Relaxed point defects in SbAs3In4 (P21/m)

Each is one defect in a periodic cell, named by the atoms that it adds and removes. Nearby atoms may have rearranged, and its site needn't be the most stable one. Unless it was free, the lattice is the bulk crystal's, which may come from another functional.

As in place of one In atom (As19In23Sb6, charge +2), relaxed in r2SCAN+rVV10:
48
Lattice="7.2755 0 7.5444 7.1074 -8.7788 0.0034 6.9393 8.7788 -7.5377" pbc="T T T"
As 8.739 6.669 -6.581
In 13.26 2.224 -5.824
In 6.228 6.645 -5.686
In 9.737 4.522 -5.498
As 12.234 0.068 -4.711
As 5.192 4.438 -4.69
As 12.26 4.376 -4.684
As 8.793 -0.032 -2.95
As 8.816 4.439 -2.949
As 8.9 -4.438 -2.844
As 16.162 0.142 -2.728
In 4.336 0.035 -2.157
In 11.32 0.088 -2.176
In 11.445 -4.429 -2.143
In 11.338 4.308 -2.148
In 18.723 0.097 -2.049
In 7.858 2.204 -1.882
As 15.032 2.158 -1.833
In 7.949 -2.239 -1.696
In 15.083 -2.121 -1.708
As 5.356 2.187 -1.044
Sb 12.383 -2.137 -0.873
Sb 5.256 -2.21 -0.794
Sb 12.416 6.51 -0.816
As 11.7 2.182 -0.601
Sb 9.344 2.203 0.611
Sb 15.944 2.222 0.72
Sb 9.015 -6.579 0.846
As 8.924 -2.225 0.907
As 16.009 -2.222 0.87
In 5.714 2.221 1.558
In 13.269 2.241 1.63
In 6.435 -2.231 1.826
In 13.516 -2.116 1.766
In 16.985 -0.105 2.029
In 9.898 -0.131 2.128
In 9.928 -4.298 2.154
In 2.855 -0.052 2.175
In 9.905 4.506 2.154
As 12.455 0.031 2.838
As 12.506 -4.325 2.875
As 5.428 -0.016 2.887
As 9.072 -0.124 4.691
As 9.183 -4.574 4.791
In 11.745 -4.543 5.461
In 15.21 -6.675 5.724
In 8.185 -2.329 5.916
As 12.741 -6.599 6.676

As in place of one In atom (As19In23Sb6, charge -2), loosely relaxed in r2SCAN+rVV10:
48
Lattice="7.2755 0 7.5444 7.1074 -8.7788 0.0034 6.9393 8.7788 -7.5377" pbc="T T T"
As 8.724 6.581 -6.536
In 13.254 2.145 -6.051
In 6.186 6.597 -5.727
In 9.701 4.457 -5.346
As 12.27 0.033 -4.741
As 12.273 4.243 -4.736
As 16.001 0.006 -2.856
As 8.914 -4.349 -2.777
As 8.891 0.063 -2.765
As 8.895 4.358 -2.761
In 11.493 -4.595 -2.189
In 11.464 0.118 -2.153
In 18.542 0.082 -2.161
In 4.397 0.285 -2.106
In 11.469 4.295 -2.149
In 14.984 2.194 -1.796
In 15.124 -2.179 -1.664
In 8.013 -2.157 -1.616
In 7.753 2.213 -1.647
Sb 12.391 -2.22 -0.952
As 12.461 2.201 -0.953
Sb 5.279 -2.127 -0.903
Sb 12.39 6.594 -0.856
As 5.278 2.266 -0.692
Sb 9.002 -6.628 0.579
Sb 16.034 2.189 0.886
As 8.867 -2.254 0.978
As 15.945 -2.171 0.951
Sb 8.883 2.133 1
In 13.307 2.223 1.639
In 6.322 -2.324 1.773
In 13.394 -2.105 1.754
In 9.881 -4.439 2.081
In 2.816 -0.014 2.089
In 9.845 -0.206 2.249
In 16.966 -0.103 2.192
In 9.798 4.51 2.196
As 6.52 2.137 2.404
As 12.436 -4.306 2.783
As 5.371 -0.144 2.845
As 12.42 0.071 2.847
As 12.392 4.404 2.776
As 9.042 -4.387 4.687
As 9.112 -0.022 4.806
In 14.743 -6.582 4.913
In 11.603 -4.379 5.327
In 8.186 -2.219 5.944
As 12.591 -6.539 6.481

As in place of one In atom (As19In23Sb6, charge -1, atomic moments summing to 0.5 μB), relaxed in r2SCAN+rVV10:
48
Lattice="7.2755 0 7.5444 7.1074 -8.7788 0.0034 6.9393 8.7788 -7.5377" pbc="T T T"
As 8.714 6.585 -6.546
In 13.231 2.188 -5.994
In 6.176 6.597 -5.725
In 9.694 4.462 -5.358
As 12.266 0.04 -4.737
As 12.27 4.339 -4.74
As 16.009 -0.005 -2.865
As 8.917 -4.342 -2.785
As 8.892 0.063 -2.775
As 8.893 4.343 -2.774
In 11.494 -4.599 -2.2
In 11.465 0.116 -2.156
In 18.547 0.09 -2.157
In 11.469 4.297 -2.159
In 4.4 0.265 -2.134
In 15.001 2.188 -1.809
In 15.118 -2.198 -1.685
In 7.717 2.204 -1.697
In 8.011 -2.151 -1.634
Sb 12.39 -2.229 -0.954
As 12.473 2.2 -0.968
Sb 5.281 -2.13 -0.915
Sb 12.389 6.59 -0.859
As 5.26 2.249 -0.71
Sb 8.957 -6.616 0.586
As 15.976 -2.181 0.925
Sb 16.032 2.188 0.875
As 8.9 -2.244 0.956
Sb 8.795 2.139 0.986
In 13.307 2.194 1.625
In 13.434 -2.163 1.724
In 6.361 -2.242 1.751
In 9.863 -4.445 2.074
In 2.769 0.001 2.078
In 9.838 -0.185 2.236
In 16.967 -0.102 2.182
In 9.795 4.496 2.187
As 6.606 2.162 2.583
As 12.437 -4.39 2.784
As 5.349 -0.029 2.813
As 12.414 0.014 2.816
As 12.384 4.38 2.76
As 9.057 -4.386 4.676
As 9.111 -0.035 4.796
In 14.835 -6.579 5.144
In 11.607 -4.413 5.353
In 8.182 -2.227 5.939
As 12.572 -6.551 6.533

As in place of one Sb atom (As19In24Sb5, charge +2), loosely relaxed in r2SCAN+rVV10:
48
Lattice="7.2755 0 7.5444 7.1074 -8.7788 0.0034 6.9393 8.7788 -7.5377" pbc="T T T"
As 8.73 6.642 -6.672
In 12.512 2.233 -5.988
In 6.244 6.569 -5.743
In 9.746 4.569 -5.445
As 12.336 -0.005 -4.675
As 12.312 4.461 -4.683
As 5.203 4.398 -4.641
As 8.918 -0.122 -2.866
As 16.015 0.005 -2.896
As 8.893 4.458 -2.89
As 8.884 -4.405 -2.844
In 11.417 -4.446 -2.08
In 4.291 0.064 -2.111
In 11.48 0.067 -2.106
In 18.552 0.05 -2.147
In 11.456 4.285 -2.132
In 14.954 2.146 -1.799
In 8.502 2.167 -1.787
In 7.972 -2.271 -1.61
In 15.116 -2.153 -1.64
As 12.447 2.186 -0.91
Sb 5.262 -2.203 -0.824
Sb 12.429 -2.191 -0.788
Sb 12.376 6.55 -0.834
As 4.618 2.184 -0.527
As 9.563 -6.574 0.564
As 8.933 -2.234 0.932
As 16.028 -2.175 0.933
Sb 16.097 2.227 0.852
Sb 8.887 2.195 0.97
In 6.187 2.238 1.713
In 13.38 2.239 1.672
In 6.43 -2.125 1.791
In 13.534 -2.13 1.883
In 2.801 -0.021 2.049
In 9.904 -4.38 2.089
In 9.943 -0.148 2.145
In 17.044 -0.098 2.119
In 9.945 4.527 2.151
As 5.338 0.017 2.843
As 12.449 -4.333 2.858
As 12.474 0.074 2.889
As 9.064 -4.476 4.657
As 9.033 -0.063 4.684
In 11.608 -4.47 5.395
In 15.293 -6.626 5.835
In 8.139 -2.273 5.822
As 12.727 -6.604 6.496

As in place of one Sb atom (As19In24Sb5, charge +4), loosely relaxed in r2SCAN+rVV10:
48
Lattice="7.2755 0 7.5444 7.1074 -8.7788 0.0034 6.9393 8.7788 -7.5377" pbc="T T T"
In 13.238 2.302 -5.924
In 5.668 6.628 -5.711
In 9.761 4.53 -5.413
As 12.278 0.162 -4.686
As 5.19 4.362 -4.601
As 12.3 4.395 -4.646
As 15.998 -0.152 -2.894
As 8.847 -0.022 -2.919
As 8.872 4.399 -2.888
As 8.89 -4.51 -2.797
In 11.412 0.104 -2.151
In 11.455 -4.492 -2.056
In 4.329 0.068 -2.11
In 18.548 0.103 -2.102
In 11.404 4.282 -2.115
In 15.479 2.132 -1.824
In 7.907 2.191 -1.835
In 15.047 -2.28 -1.616
In 8.611 -2.23 -1.595
As 5.432 2.162 -0.981
Sb 12.484 6.567 -0.918
Sb 12.346 -2.162 -0.813
Sb 4.757 -2.239 -0.576
As 11.84 2.182 -0.57
As 2.366 -2.144 0.577
Sb 9.449 2.19 0.579
As 8.85 -6.599 0.879
As 16.027 -2.233 0.933
Sb 15.971 2.234 0.915
As 8.809 -2.195 1.011
In 5.721 2.249 1.615
In 13.307 2.172 1.724
In 6.311 -2.175 1.817
In 13.532 -2.125 1.799
In 9.788 -4.418 2.019
In 17.004 -0.099 2.074
In 2.73 0.033 2.06
In 9.921 -0.097 2.153
In 9.889 4.461 2.193
As 12.361 -4.286 2.797
As 5.305 0.038 2.859
As 12.459 -0.018 2.911
As 9.011 -4.392 4.588
As 9.062 0.036 4.686
In 11.589 -4.508 5.349
In 8.211 -2.183 5.814
In 15.126 -6.661 5.888
As 12.585 -6.567 6.627

As in place of one Sb atom (As19In24Sb5, charge +3, atomic moments summing to 0.5 μB), loosely relaxed in r2SCAN+rVV10:
48
Lattice="7.2755 0 7.5444 7.1074 -8.7788 0.0034 6.9393 8.7788 -7.5377" pbc="T T T"
In 13.245 2.28 -5.903
In 5.813 6.62 -5.72
In 9.74 4.511 -5.424
As 12.272 0.135 -4.682
As 12.285 4.382 -4.653
As 5.186 4.361 -4.605
As 15.996 -0.08 -2.895
As 8.837 -0.004 -2.918
As 8.891 4.414 -2.882
As 8.876 -4.485 -2.802
In 11.442 -4.482 -2.051
In 4.348 0.075 -2.103
In 11.4 0.095 -2.136
In 18.545 0.134 -2.115
In 11.429 4.278 -2.109
In 7.852 2.218 -1.872
In 15.075 2.137 -1.827
In 15.072 -2.236 -1.65
In 8.5 -2.213 -1.59
As 5.397 2.177 -0.936
Sb 12.476 6.587 -0.912
Sb 12.371 -2.165 -0.822
Sb 4.745 -2.247 -0.56
As 11.876 2.173 -0.583
As 2.354 -2.136 0.577
Sb 9.378 2.202 0.598
As 8.847 -6.604 0.871
As 15.998 -2.223 0.93
Sb 15.985 2.221 0.858
As 8.818 -2.22 1.013
In 6.158 2.239 1.624
In 13.328 2.164 1.741
In 13.499 -2.16 1.821
In 6.316 -2.175 1.853
In 9.821 -4.453 2.025
In 17 -0.102 2.066
In 2.768 0.054 2.057
In 9.889 -0.092 2.154
In 9.891 4.483 2.18
As 12.39 -4.357 2.799
As 12.436 -0.027 2.902
As 5.339 0.07 2.852
As 9.006 -4.437 4.593
As 9.074 0.034 4.7
In 11.578 -4.524 5.355
In 8.207 -2.209 5.779
In 15.13 -6.654 5.882
As 12.597 -6.563 6.643
